Relaxed surfaces of Ge2SeS (R3m)

Miller indices refer to the conventional cell with roughly a = 3.9 Å, c = 19.6 Å. A slab's termination, or an adsorbate's site, needn't be the most stable one. Unless it was free, the lattice is the bulk crystal's, which may come from another functional.

A (10-14) slab (12 Ge, 6 S and 6 Se atoms), relaxed in r2SCAN+rVV10 with the first 8 atoms held:
24
Lattice="3.8315 0 0 0 8.14 0 0 0 28.087" pbc="T T F"
Ge 0 4.147 12.521
Ge 0 8.119 12.584
Se 1.916 1.743 12.759
S 1.916 5.78 12.781
Ge 1.916 5.951 15.306
Ge 1.916 1.782 15.369
Se 0 3.547 15.545
S 0 7.583 15.566
Ge 0 0.23 7.136
Ge 0 4.185 7.077
Se 1.916 5.903 7.092
S 1.916 1.787 7.213
S 0 3.838 9.493
Ge 1.916 2.206 9.607
Ge 1.916 6.151 9.666
Se 0 7.943 9.695
Se 1.916 5.482 18.421
S 1.916 1.381 18.494
Ge 0 3.704 18.475
Ge 0 7.879 18.481
Ge 1.916 1.796 20.909
S 0 3.37 20.891
Ge 1.916 5.791 20.984
Se 0 7.501 21.066

A (10-17) slab (14 Ge, 7 S and 7 Se atoms), relaxed in r2SCAN+rVV10 with the first 12 atoms held:
28
Lattice="3.8315 0 0 -1.9158 10.3262 0 0 0 28.3907" pbc="T T F"
Se 1.916 4.592 11.341
Ge 0 2.846 11.648
S 1.916 0.646 12.469
Ge 1.916 9.33 12.658
Se 0 7.08 13.537
Ge 1.916 5.334 13.844
S 0 3.134 14.665
Ge 1.916 1.492 14.854
Se 1.916 9.568 15.732
Ge 0 7.822 16.04
S 1.916 5.622 16.86
Ge 0 3.98 17.05
Se 0 9.956 7.077
Ge 1.916 8.31 7.453
S 0 5.873 8.289
Ge 1.916 4.37 8.63
Se 0 2.073 9.188
Ge 1.916 0.377 9.513
S 1.916 8.458 9.978
Ge 0 6.897 10.455
Se 1.916 1.773 18.009
Ge 0 0.016 18.426
S 0 8.136 18.8
Ge 1.916 6.464 19.153
Se 0 4.401 20.037
Ge 1.916 2.752 20.387
S 0 0.02 20.977
Ge 0 8.82 21.185

A (1 0 -1 10) slab (14 Ge, 7 S and 7 Se atoms), relaxed in r2SCAN+rVV10 with the first 12 atoms held:
28
Lattice="3.8315 0 0 0 13.0009 0 0 0 24.961" pbc="T T F"
Se 0 0.542 10.438
S 1.916 7.021 10.472
Ge 0 5.435 10.936
Ge 1.916 11.874 11.035
Se 1.916 3.365 12.182
S 0 9.844 12.216
Ge 1.916 8.258 12.68
Ge 0 1.696 12.779
Se 0 6.188 13.926
S 1.916 12.667 13.96
Ge 0 11.081 14.424
Ge 1.916 4.519 14.523
S 1.916 1.541 7.24
Se 0 7.948 7.166
Ge 0 0.094 7.712
Ge 1.916 6.426 7.869
S 0 4.238 8.844
Se 1.916 10.751 8.769
Ge 1.916 2.719 9.352
Ge 0 9.15 9.406
S 0 2.43 15.466
Se 1.916 8.99 15.522
Ge 1.916 0.862 16.071
Ge 0 7.334 16.202
S 1.916 5.009 17.263
Se 0 11.773 17.36
Ge 0 3.562 17.71
Ge 1.916 10.189 17.848
